Relaxed surfaces of Mn2Si (I4/mmm)

Miller indices refer to the conventional cell with roughly a = 2.8 Å, c = 8.6 Å. A slab's termination, or an adsorbate's site, needn't be the most stable one. Unless it was free, the lattice is the bulk crystal's, which may come from another functional.

A (001) slab (16 Mn and 8 Si atoms), relaxed in r2SCAN:
24
Lattice="3.7367 0 0 0 3.7367 0 0 0 34.8664" pbc="T T F"
Si 0 0 7.362
Mn 1.868 0 8.815
Mn 0 1.868 8.815
Mn 0 0 10.706
Mn 1.868 1.868 10.658
Si 1.868 0 12.291
Si 0 1.868 12.291
Mn 0 0 13.916
Mn 1.868 1.868 13.925
Mn 1.868 0 15.808
Mn 0 1.868 15.808
Si 0 0 17.432
Si 1.868 1.868 17.435
Mn 1.868 0 19.059
Mn 0 1.868 19.059
Mn 0 0 20.942
Mn 1.868 1.868 20.951
Si 1.868 0 22.576
Si 0 1.868 22.576
Mn 0 0 24.209
Mn 1.868 1.868 24.161
Mn 1.868 0 26.052
Mn 0 1.868 26.052
Si 1.868 1.868 27.505
